Relaxed structures: amorphous SiO2/HfO2 with an oxide layer of 75% Lu and 25% Ce

Each slab has the added oxide between SiO2 below and HfO2 above. Learned potentials melted, quenched and relaxed it. DFT then relaxed only its middle, for up to 12 steps.

A slab (Ce2Hf24Lu6O109Si24), relaxed in r2SCAN:
165
Lattice="10.5 0 0 0 10.5 0 0 0 29" pbc="T T F"
O 5.003 0.852 5.249
O 7.592 0.254 5.259
O 8.409 8.034 5.264
O 2.281 0.068 5.535
O 10.147 10.115 5.485
O 7.334 5.437 5.636
O 4.732 4.597 5.699
O 6.743 2.852 5.804
Si 8.635 9.6 5.786
Si 6.46 1.243 5.919
Si 3.574 0.929 6.047
O 3.147 2.494 6.002
O 2.041 4.934 5.972
O 9.927 5.965 6.069
Si 8.407 6.592 6.095
Si 6.264 4.363 6.254
Si 3.355 4.049 6.387
Si 0.918 10.482 6.433
Si 0.693 5.272 6.84
O 0.814 1.424 7.156
O 8.428 9.501 7.396
O 3.861 0.274 7.523
O 6.341 0.931 7.512
O 0.218 3.897 7.505
O 7.872 6.981 7.587
O 0.94 9.397 7.637
O 5.873 8.886 7.703
O 6.105 4.55 7.886
O 3.555 4.084 8.013
O 1.153 6.205 8.068
Si 7.405 8.448 8.091
Si 0.314 2.493 8.246
Si 5.293 10.36 8.164
O 9.287 2.164 8.639
Si 4.897 4.13 8.926
Si 0.749 9.451 9.28
Si 1.172 6.611 9.603
O 7.531 8.412 9.709
O 10.002 10.359 9.736
O 5.331 10.48 9.735
O 0.848 2.17 9.76
O 0.328 7.968 9.763
O 5.219 2.886 9.904
O 2.709 6.992 9.947
Si 9.813 1.44 10.014
O 4.713 5.311 10.025
O 2.046 9.952 10.16
O 0.593 5.457 10.558
O 5.141 7.772 10.624
Si 4.049 6.587 10.708
Si 6.691 8.025 11.026
Si 5.46 0.081 11.299
O 9.093 1.674 11.395
Si 5.709 3.065 11.479
O 6.981 4.077 11.492
Si 2.424 10.114 11.746
O 6.156 1.467 11.809
O 7.284 6.768 11.82
O 6.544 9.464 11.894
O 4.024 10.421 11.959
Si 0.36 5.146 12.146
O 3.667 6.398 12.296
O 9.252 5.114 12.435
Si 7.633 5.26 12.428
O 2.168 8.671 12.43
O 1.749 0.871 12.499
O 4.564 3.449 12.519
O 1.03 3.736 12.54
O 1.059 6.373 12.964
Si 2.428 7.225 13.096
Ce 10.294 1.878 13.256
Lu 7.359 0.524 13.647
Lu 2.848 2.701 13.565
O 6.928 5.126 13.867
O 9.385 10.488 13.925
O 8.487 2.544 14.042
Lu 4.775 5.601 14.547
O 3.062 7.308 14.556
O 6.236 1.8 14.798
O 2.842 4.451 14.754
O 0.996 2.497 15.038
O 7.262 9.555 15.167
O 3.325 1.456 15.322
O 1.028 9.606 15.469
O 5.744 7.045 15.629
O 9.483 7.504 15.644
Ce 7.683 3.723 15.664
Hf 9.332 9.541 15.76
O 5.359 3.963 15.895
O 9.943 4.719 15.98
Hf 5.017 1.775 16.287
Hf 1.68 4.321 16.325
Hf 1.392 0.912 16.383
Lu 2.303 8.181 16.351
Si 9.997 6.273 16.512
O 1.148 6.353 16.613
Hf 6.194 8.582 16.68
O 9.993 0.641 16.821
O 5.215 10.41 16.951
O 3.356 5.116 17.348
O 7.263 5.153 17.33
O 7.011 2.449 17.439
O 4.072 8.216 17.47
O 8.173 9.157 17.501
O 1.728 2.642 17.578
O 2.354 10.184 17.807
Hf 5.289 4.475 17.897
O 9.422 6.335 18.046
O 4.385 2.608 18.133
O 5.505 6.273 18.84
Hf 4.439 9.93 18.823
O 6.109 8.717 18.88
Lu 3.356 6.509 19.076
O 1.226 7.618 19.077
O 1.342 4.651 19.218
Hf 7.495 5.934 19.234
Hf 2.73 2.928 19.331
Hf 7.205 2.25 19.438
Hf 7.767 9.612 19.412
O 6.092 0.647 19.526
O 6.525 4.12 19.572
Hf 0.123 6.032 19.657
Lu 1.508 9.586 19.652
O 3.21 0.925 19.934
O 8.744 0.944 19.896
O 3.795 4.477 19.967
O 9.004 4.751 20.029
O 8.713 7.881 20.015
O 3.498 8.484 19.986
O 2.255 2.76 21.6
O 7.504 2.763 21.611
O 2.252 6.264 21.604
O 7.5 6.266 21.616
O 2.251 9.755 21.6
O 7.498 9.759 21.613
O 4.784 2.759 21.801
O 10.031 2.761 21.805
O 4.782 6.259 21.798
O 10.029 6.261 21.805
O 4.78 9.757 21.806
O 10.027 9.756 21.809
Hf 3.67 1.008 22.083
Hf 8.919 1.009 22.094
Hf 3.668 4.508 22.082
Hf 8.916 4.51 22.097
Hf 3.665 8.007 22.085
Hf 8.913 8.009 22.099
Hf 1.009 2.757 23.188
Hf 6.254 2.758 23.194
Hf 1.003 6.258 23.19
Hf 6.248 6.258 23.198
Hf 1.007 9.755 23.189
Hf 6.252 9.757 23.198
O 2.302 1.005 23.553
O 5.107 1.01 23.617
O 7.549 1.01 23.566
O 10.362 1.009 23.617
O 2.302 4.504 23.557
O 5.105 4.511 23.614
O 7.548 4.506 23.572
O 10.361 4.511 23.619
O 2.302 8.011 23.564
O 5.105 8.005 23.617
O 7.548 8.013 23.577
O 10.36 8.006 23.621

A slab (Ce2Hf24Lu6O109Si24), relaxed in r2SCAN:
165
Lattice="10.5 0 0 0 10.5 0 0 0 29" pbc="T T F"
O 1.678 7.81 5.009
O 2.26 10.498 5.242
O 1.025 2.388 5.451
O 1.518 5.007 5.506
O 9.948 6.637 5.474
O 4.038 8.484 5.661
O 7.526 5.428 5.78
Si 1.042 6.544 5.79
Si 2.509 8.99 5.767
Si 2.102 1.363 6.117
O 3.497 2.172 6.107
O 5.216 6.1 6.141
O 5.747 3.474 6.181
Si 0.705 3.779 6.226
O 9.637 4.157 6.2
O 5.687 0.768 6.267
Si 9.001 5.64 6.328
Si 6.244 4.941 6.627
Si 4.978 2.168 6.721
Si 4.938 7.596 6.669
O 6.199 8.6 6.941
O 2.074 9.091 7.319
O 1.365 6.654 7.389
Si 6.011 10.142 7.408
O 1.629 1.094 7.665
O 0.963 3.523 7.828
O 8.922 6.267 7.82
O 4.189 7.248 8.037
O 7.383 0.137 8.076
O 9.574 1.588 8.125
O 6.573 4.87 8.234
Si 1.471 7.997 8.315
O 4.911 2.234 8.364
O 4.709 10.22 8.434
Si 0.591 2.062 8.468
O 10.448 8.305 8.742
Si 8.236 1.189 8.944
Si 6.058 3.408 9.033
Si 9.443 7.067 9.11
O 7.417 2.571 9.163
Si 3.852 7.433 9.606
O 2.288 7.794 9.664
O 8.139 7.655 9.872
O 0.907 1.896 10.014
Si 4.572 10.208 10.052
O 10.17 6.074 10.206
O 4.062 6.013 10.305
O 3.187 0.404 10.409
O 8.405 0.473 10.402
O 4.63 8.602 10.408
O 5.622 3.956 10.498
O 5.814 0.365 10.866
Si 1.983 1.272 11.092
Si 5.198 5.349 11.216
O 6.386 6.426 11.435
Si 7.601 7.479 11.378
Si 7.287 0.078 11.539
O 2.603 2.585 11.792
Si 10.327 6.405 11.797
O 7.298 8.962 11.943
O 1.162 0.313 12.065
O 0.669 7.698 12.117
O 8.746 6.754 12.332
O 4.565 5.092 12.663
O 0.225 5.204 12.81
O 7.555 0.897 12.873
Lu 1.604 3.56 13.253
Lu 0.703 9.309 13.374
Si 4.06 5.344 14.174
O 10.348 2.728 14.264
O 2.972 6.564 14.258
O 2.115 1.545 14.369
Lu 8.125 2.118 14.455
O 3.302 3.973 14.547
O 10.171 0.229 14.788
Lu 4.245 1.844 14.813
O 6.142 2.82 14.808
Ce 9.336 6.142 14.798
O 9.596 8.222 14.821
O 8.343 4.343 14.927
Si 0.655 1.533 15.003
O 1.938 8.82 15.006
O 4.747 10.17 14.988
O 5.252 5.855 15.133
Si 2.283 7.364 15.516
Ce 5.461 8.469 15.539
O 7.292 9.28 15.858
Lu 6.544 4.442 16.103
O 1 6.516 16.092
Hf 9.113 9.683 16.234
O 7.646 6.498 16.269
O 8.24 1.174 16.45
O 0.773 1.717 16.584
O 3.453 7.517 16.719
O 4.113 2.226 16.812
O 9.36 8.072 17.838
O 6.765 3.187 17.925
O 5.93 8.118 18.019
O 9.303 5.404 18.225
O 5.933 5.538 18.161
Lu 0.611 6.508 18.207
O 9.594 10.499 18.185
O 2.518 0.054 18.267
O 2.608 5.587 18.343
Hf 7.72 6.815 18.259
O 5.954 0.488 18.417
Hf 0.762 1.3 18.435
Hf 7.828 1.561 18.422
Hf 4.316 6.725 18.424
Hf 4.066 1.471 18.523
O 9.736 2.563 18.799
O 2.138 2.569 19.072
O 0.863 8.153 19.599
O 4.452 3.035 19.748
Hf 6.139 4.12 19.724
O 4.076 8.193 19.743
Hf 9.487 9.23 19.744
Hf 6.005 9.441 19.707
Hf 9.312 4.185 19.846
Hf 2.685 4.282 19.845
O 7.726 8.194 19.853
Hf 2.456 9.388 19.88
O 7.83 0.171 20.163
O 7.689 2.917 20.195
O 0.728 5.113 20.185
O 7.703 5.528 20.204
O 0.715 0.172 20.281
O 4.225 0.154 20.309
O 4.352 5.524 20.264
O 2.507 4.284 21.924
O 6.009 4.284 21.925
O 9.51 4.285 21.927
O 2.509 9.534 21.912
O 6.006 9.536 21.913
O 9.509 9.539 21.911
O 2.508 1.56 22.107
O 6.008 1.56 22.111
O 9.508 1.565 22.109
O 2.509 6.808 22.118
O 6.01 6.808 22.117
O 9.509 6.811 22.107
Hf 0.758 0.445 22.395
Hf 4.257 0.444 22.393
Hf 7.758 0.447 22.394
Hf 0.758 5.693 22.407
Hf 4.259 5.694 22.409
Hf 7.759 5.693 22.409
Hf 2.508 3.026 23.503
Hf 6.008 3.026 23.505
Hf 9.509 3.026 23.507
Hf 2.509 8.282 23.5
Hf 6.01 8.283 23.499
Hf 9.509 8.281 23.494
O 0.758 1.877 23.925
O 4.257 1.877 23.923
O 7.758 1.877 23.927
O 0.76 4.319 23.879
O 4.257 4.319 23.878
O 7.757 4.319 23.881
O 0.754 7.132 23.929
O 4.259 7.132 23.932
O 7.762 7.133 23.929
O 0.757 9.572 23.865
O 4.256 9.573 23.866
O 7.755 9.572 23.863

A slab (Ce2Hf24Lu6O109Si24), relaxed in r2SCAN:
165
Lattice="10.5 0 0 0 10.5 0 0 0 29" pbc="T T F"
O 5.72 2.302 5.116
O 0.426 2.668 5.051
O 3.056 2.138 5.173
O 8.345 2.953 5.203
O 6.562 4.777 5.681
Si 6.883 3.196 5.811
Si 9.728 3.36 5.911
Si 4.426 1.811 5.964
Si 1.737 2.535 6.006
O 10.031 4.957 6.036
O 4.343 6.039 6.006
O 3.531 8.483 6.084
O 1.696 6.511 6.185
O 4.562 0.267 6.34
Si 3.181 6.99 6.586
Si 5.746 5.693 6.73
O 1.871 3.975 6.775
Si 0.891 5.282 6.876
O 1.403 1.349 7.083
O 6.633 6.939 7.218
Si 4.098 9.515 7.207
O 4.299 2.592 7.387
O 6.863 2.815 7.406
O 9.836 2.84 7.466
O 9.449 0.381 7.94
Si 0.095 1.511 8.038
O 5.412 4.876 8.092
O 5.341 8.984 8.096
Si 5.512 3.273 8.206
O 3.284 7.019 8.22
O 7.892 8.933 8.268
O 0.522 5.616 8.415
Si 6.588 8.017 8.422
O 2.936 9.624 8.358
Si 8.223 10.387 8.884
O 6.936 0.871 9.07
O 0.977 8.058 9.052
Si 2.59 8.231 9.088
O 0.552 1.457 9.588
Si 0.278 6.683 9.588
O 5.498 2.826 9.753
O 9.187 6.653 9.764
O 6.659 7.434 9.927
Si 6.339 1.594 10.42
O 8.51 10.287 10.471
O 3.175 7.999 10.612
O 2.639 0.21 10.767
Si 1.105 0.555 10.828
Si 7.969 6.962 10.792
O 1.048 6.468 11.038
O 0.289 9.641 11.184
O 5.548 0.574 11.399
O 7.32 2.274 11.555
O 7.483 5.719 11.663
Si 9.252 9.541 11.683
Si 2.322 7.183 11.756
O 8.611 8.059 11.792
O 0.76 1.398 12.172
Lu 3.905 10.06 12.264
O 3.215 6.162 12.583
O 4.719 4.011 12.767
Ce 6.874 4.09 12.815
O 2.107 8.435 12.819
O 1.966 3.966 12.927
O 8.879 10.257 13.08
O 9.668 4.458 13.154
Lu 6.983 0.705 13.281
Si 3.383 4.713 13.332
O 5.747 9.44 13.547
O 2.97 0.92 13.628
Si 1.381 1.078 13.632
Si 0.555 3.906 13.723
O 6.86 2.624 14.309
O 10.458 7.82 14.335
Si 1.364 8.603 14.293
O 0.555 2.318 14.368
O 5.431 6.914 14.428
O 0.835 10.196 14.39
Si 6.117 8.34 14.728
O 7.749 8.004 14.847
O 3.459 4.838 14.953
Lu 9.407 5.958 14.961
O 0.682 4.643 15.188
O 7.64 0.334 15.366
O 2.374 8.247 15.439
Ce 9.106 9.536 15.466
O 8.729 3.902 15.887
Lu 3.902 6.904 15.873
O 5.478 8.874 16.136
Lu 3.858 3.02 16.304
O 5.352 1.434 16.404
Hf 7.108 2.717 16.447
Hf 0.122 2.927 16.427
O 5.76 4.171 16.512
O 1.92 2.029 16.772
O 9.521 1.316 16.924
O 9.668 6.646 16.854
Hf 5.529 10.343 17.744
O 4.232 6.616 17.904
O 7.495 9.358 18.028
O 0.026 4.058 18.071
O 3.776 9.269 18.051
O 3.822 3.957 18.192
O 7.521 3.982 18.227
O 7.173 6.509 18.21
O 0.174 9.624 18.171
Lu 2.201 0.22 18.273
Hf 8.981 5.578 18.309
O 7.093 1.409 18.399
Hf 5.55 5.237 18.481
Hf 8.936 0.201 18.62
O 4.206 1.202 18.8
O 1.954 7.085 19.461
O 1.762 1.791 19.602
Hf 3.793 7.924 19.58
O 9.258 7.016 19.668
Hf 7.215 8.004 19.69
O 9.284 1.76 19.836
Hf 3.591 2.827 19.774
Hf 7.526 2.847 19.83
Hf 0.438 8.251 19.752
Hf 0.394 3.183 19.857
O 5.509 6.751 20.05
O 5.654 9.368 19.956
O 5.598 3.85 20.134
O 2.068 9.533 20.212
O 2.056 4.211 20.314
O 9.031 4.282 20.258
O 8.967 9.489 20.256
O 0.309 3.035 21.885
O 3.811 3.035 21.882
O 7.318 3.033 21.885
O 0.308 8.287 21.874
O 3.81 8.288 21.875
O 7.314 8.282 21.877
O 0.308 0.314 22.069
O 3.812 0.314 22.071
O 7.312 0.31 22.066
O 0.307 5.561 22.077
O 3.808 5.56 22.078
O 7.311 5.56 22.077
Hf 2.056 4.446 22.367
Hf 5.559 4.448 22.369
Hf 9.059 4.443 22.372
Hf 2.058 9.699 22.355
Hf 5.561 9.697 22.358
Hf 9.06 9.693 22.355
Hf 0.308 1.778 23.464
Hf 3.811 1.782 23.464
Hf 7.312 1.776 23.464
Hf 0.307 7.035 23.461
Hf 3.807 7.036 23.461
Hf 7.31 7.033 23.463
O 2.061 3.073 23.839
O 5.559 3.074 23.838
O 9.06 3.07 23.847
O 2.056 8.327 23.827
O 5.555 8.328 23.833
O 9.059 8.325 23.833
O 2.059 0.632 23.883
O 5.564 0.632 23.887
O 9.058 0.627 23.885
O 2.056 5.886 23.891
O 5.559 5.888 23.891
O 9.057 5.884 23.894

A slab (Ce2Hf24Lu6O109Si24), relaxed in r2SCAN:
165
Lattice="10.5 0 0 0 10.5 0 0 0 30" pbc="T T F"
O 8.34 2.939 5.494
O 9.342 5.638 5.733
O 2.795 9.296 5.924
O 4.373 0.968 6.082
O 0.444 3.66 6.092
O 0.24 7.899 6.057
Si 9.357 4.074 6.18
O 2.63 5.498 6.198
O 7.881 7.636 6.454
O 5.598 9.187 6.504
O 5.832 3.13 6.622
Si 9.432 7.019 6.601
Si 4.148 9.952 6.629
O 2.979 3.093 6.699
Si 1.805 4.212 6.824
O 5.072 6.774 6.792
Si 1.552 8.604 6.797
Si 4.413 2.364 6.93
Si 7.42 2.819 6.902
Si 6.339 7.835 7.068
Si 3.541 6.37 7.247
O 8.438 3.956 7.578
O 2.469 7.542 7.661
O 0.802 9.751 7.66
O 7.462 1.465 7.835
O 9.897 6.681 8.141
O 3.784 10.035 8.222
O 1.189 4.68 8.28
O 4.423 2.023 8.519
O 3.766 5.393 8.521
O 6.7 7.83 8.646
Si 0.62 0.262 8.9
O 9.77 1.144 8.886
O 1.883 1.278 8.9
Si 3.447 0.871 9.083
Si 0.252 5.694 9.142
Si 8.202 1.289 9.29
O 7.298 5.553 9.822
O 7.979 2.765 9.975
Si 3.045 5.316 9.986
Si 7.223 7.183 10.022
O 9.747 4.849 10.078
O 1.523 6.089 10.154
O 0.147 9.758 10.161
O 7.995 10.483 10.217
O 8.651 7.897 10.3
Si 8.242 4.322 10.363
O 3.114 3.8 10.511
O 3.773 1.163 10.662
Si 9.154 9.4 10.815
O 3.881 6.255 10.978
O 6.189 7.515 11.244
Si 3.841 2.626 11.454
O 5.432 3.089 11.708
O 7.884 4.285 11.972
Si 4.989 6.754 12.043
O 9.123 9.3 12.392
Si 6.367 4.047 12.628
O 3.091 2.603 12.842
O 0.36 4.169 12.752
O 5.625 5.475 12.783
Ce 1.219 5.915 12.942
O 2.935 9.984 12.92
O 4.108 7.596 13.07
O 9.763 6.359 13.562
Si 3.173 8.706 13.814
Lu 8.624 8.069 14.041
O 6.86 3.623 14.106
Lu 9.231 4.077 14.087
Lu 3.003 1.092 14.265
O 5.121 1.105 14.415
O 1.804 7.97 14.355
O 6.476 7.911 14.482
O 9.651 2.152 14.755
O 2.002 5.193 14.797
O 8.492 9.854 15.204
O 3.804 9.191 15.274
Lu 6.168 10.013 15.252
O 1.37 0.102 15.442
Lu 5.605 2.753 15.627
Hf 9.954 0.577 15.811
O 10.084 4.963 15.975
O 8.029 6.743 16.037
Si 6.46 7.159 15.957
O 3.516 2.51 16.235
Si 1.177 5.335 16.16
O 5.472 5.973 16.416
Hf 1.912 8.758 16.388
O 6.681 1.125 16.555
O 1.356 6.805 16.849
O 6.097 8.494 16.935
O 1.595 4.14 17.203
O 0.161 9.354 17.283
Si 2.768 3.09 17.521
O 6.496 3.582 17.485
O 9.643 1.589 17.569
Lu 8.926 5.713 17.657
O 3.168 9.258 18.013
Hf 7.644 1.874 18.06
Hf 5.47 5.143 18.371
O 2.128 2.017 18.588
O 3.761 3.918 18.555
Hf 5.061 8.594 18.636
O 7.085 6.326 18.692
O 8.799 3.624 18.817
O 8.181 10.401 18.906
O 4.151 6.816 18.972
O 9.399 7.308 18.993
Hf 10.077 9.229 19.183
Hf 10.469 2.321 19.382
O 5.141 10.446 19.439
Ce 2.807 0.083 19.936
O 0.595 0.421 19.865
O 6.799 1.873 19.918
O 1.271 8.351 19.924
O 0.982 3.832 20.142
O 5.99 4.554 20.218
O 6.391 8.445 20.221
Hf 7.942 7.118 20.403
Hf 2.856 3.589 20.457
Hf 2.74 7.183 20.459
Hf 7.036 10.39 20.503
Hf 7.676 3.661 20.583
O 9.2 2.067 20.942
O 3.772 8.749 20.937
O 3.624 1.838 20.989
O 3.445 5.364 21.038
O 8.76 5.358 21.001
O 8.835 8.936 20.959
O 2.469 0.103 22.624
O 7.72 0.103 22.613
O 2.469 3.602 22.623
O 7.72 3.602 22.613
O 2.47 7.101 22.624
O 7.721 7.101 22.613
O 4.995 0.097 22.818
O 10.246 0.097 22.814
O 4.995 3.597 22.818
O 10.247 3.599 22.813
O 4.995 7.096 22.816
O 10.248 7.099 22.811
Hf 3.881 1.848 23.11
Hf 9.134 1.848 23.098
Hf 3.881 5.347 23.11
Hf 9.134 5.348 23.098
Hf 3.883 8.847 23.108
Hf 9.134 8.847 23.098
Hf 1.217 0.096 24.206
Hf 6.471 0.096 24.2
Hf 1.216 3.597 24.206
Hf 6.471 3.596 24.2
Hf 1.216 7.097 24.205
Hf 6.47 7.096 24.199
O 0.07 1.847 24.626
O 5.324 1.847 24.631
O 7.764 1.85 24.57
O 2.511 1.851 24.582
O 0.07 5.349 24.627
O 2.511 5.348 24.581
O 5.324 5.347 24.631
O 7.763 5.349 24.568
O 0.069 8.846 24.628
O 2.511 8.85 24.58
O 5.323 8.846 24.631
O 7.763 8.849 24.567

A slab (Ce2Hf24Lu6O109Si24), relaxed in r2SCAN:
165
Lattice="10.5 0 0 0 10.5 0 0 0 29" pbc="T T F"
O 6.88 1.986 5.175
O 9.453 3.037 5.164
O 0.9 5.006 5.268
O 8.8 5.603 5.389
O 7.811 8.13 5.41
O 8.746 0.333 5.548
O 3.539 5.602 5.566
O 6.226 5.941 5.668
O 4.389 0.881 5.827
Si 8.409 1.913 5.751
Si 9.922 4.499 5.785
O 1.839 7.519 5.779
O 4.967 3.49 5.874
Si 2.026 5.938 6.032
Si 7.684 6.596 6.011
Si 5.539 1.998 6.098
O 10.185 8.838 6.097
O 2.057 10.131 6.079
Si 4.941 5.082 6.184
Si 8.664 9.329 6.158
Si 1.22 8.806 6.521
Si 3.386 0.126 6.869
O 8.416 2.32 7.322
O 10.035 4.465 7.413
O 5.978 1.661 7.643
O 1.813 5.718 7.633
O 7.998 6.759 7.626
O 3.985 9.291 7.554
O 8.048 9.364 7.678
O 4.933 5.23 7.788
O 3.024 1.074 8.112
O 1.264 8.725 8.143
O 1.68 3.224 8.21
Si 0.859 4.606 8.327
O 5.887 7.891 8.337
Si 7.259 2.281 8.437
Si 7.469 8.053 8.478
Si 4.512 8.521 8.856
Si 2.865 2.408 8.961
O 6.768 3.756 8.988
Si 5.296 4.449 9.138
O 0.07 0.347 9.204
O 4.165 3.304 9.218
Si 0.749 9.431 9.477
O 3.63 7.369 9.568
O 7.636 1.381 9.709
O 0.514 4.834 9.916
O 5.016 9.679 9.903
O 7.837 7.918 10.023
O 2.137 9.617 10.3
O 2.583 1.84 10.449
O 5.197 5.453 10.44
O 10.278 8.593 10.523
Lu 9.512 1.096 10.776
Si 4.101 6.616 10.93
Lu 6.172 0.411 11.058
Si 2.395 0.422 11.177
Si 8.779 8.55 11.161
O 9.594 3.071 11.409
Si 0.13 4.287 11.409
O 8.238 10.031 11.522
O 5.666 2.39 11.647
O 2.986 5.89 11.786
O 4.701 7.795 11.941
O 1.035 0.743 12.024
O 3.671 0.013 12.098
O 7.409 5.205 12.309
O 1.349 3.688 12.352
O 10.082 5.512 12.361
O 8.652 7.641 12.498
Si 4.426 9.176 12.74
Hf 6.296 3.657 12.867
Si 8.631 6.061 12.884
O 5.848 9.883 13.124
Lu 2.818 4.793 13.513
Hf 0.959 2.015 13.592
O 9.63 0.859 13.815
O 7.482 2.341 13.819
O 3.497 8.873 14.047
O 4.796 4.15 14.1
O 2.464 2.812 14.491
O 8.613 5.887 14.523
Si 8.828 2.034 14.641
O 1.531 0.201 14.704
O 9.99 3.178 14.691
Lu 6.317 0.257 15.08
Si 2.991 10.063 15.059
O 4.161 0.669 15.178
O 0.002 7.832 15.319
O 1.84 5.476 15.356
Ce 9.952 9.683 15.461
Ce 10.365 5.478 15.627
Lu 4.133 2.826 15.784
O 8.495 1.222 16.012
O 6.06 2.126 15.953
O 7.688 9.157 16.005
O 2.911 9.354 16.495
O 3.264 3.718 17.59
O 0.486 4.124 17.565
O 0.472 10.06 17.552
Lu 7.156 2.016 17.721
O 8.399 3.8 17.652
O 6.172 6.991 17.723
O 6.035 10.467 17.73
O 0.685 6.946 17.79
O 3.265 6.926 17.833
Hf 7.105 8.777 17.855
O 5.793 3.756 17.965
Hf 2.011 8.594 17.996
Hf 2.144 5.25 18.148
Hf 7.079 5.226 18.223
O 8.818 8.653 18.825
O 8.908 1.593 18.96
O 3.541 1.558 19.119
Hf 9.928 3.567 19.112
Hf 10.283 0.254 19.304
Hf 4.409 3.347 19.345
O 8.762 5.565 19.312
O 3.538 8.944 19.312
Hf 4.788 0.105 19.384
Hf 4.64 7.053 19.352
Hf 10.023 7.101 19.417
O 3.531 5.239 19.673
O 6.015 1.827 19.799
O 0.767 1.912 19.774
O 0.808 5.288 19.82
O 6.053 8.738 19.773
O 0.812 8.803 19.821
O 6.075 5.482 19.88
O 4.875 0.082 21.462
O 10.124 0.079 21.459
O 4.874 3.579 21.463
O 10.123 3.575 21.455
O 4.874 7.079 21.462
O 10.122 7.078 21.455
O 2.155 0.078 21.654
O 7.404 0.084 21.657
O 2.154 3.581 21.65
O 7.403 3.582 21.656
O 2.153 7.079 21.655
O 7.403 7.083 21.662
Hf 1.039 1.829 21.936
Hf 6.289 1.832 21.946
Hf 1.041 5.328 21.937
Hf 6.291 5.332 21.947
Hf 1.041 8.829 21.938
Hf 6.292 8.833 21.945
Hf 3.627 0.079 23.046
Hf 8.878 0.081 23.045
Hf 3.625 3.579 23.046
Hf 8.879 3.579 23.044
Hf 3.627 7.078 23.047
Hf 8.881 7.079 23.046
O 4.925 1.829 23.422
O 10.177 1.83 23.415
O 4.925 5.33 23.421
O 10.177 5.327 23.412
O 4.925 8.829 23.418
O 10.177 8.824 23.414
O 2.482 1.832 23.462
O 7.733 1.833 23.47
O 2.482 5.329 23.467
O 7.735 5.33 23.473
O 2.483 8.83 23.468
O 7.735 8.835 23.472
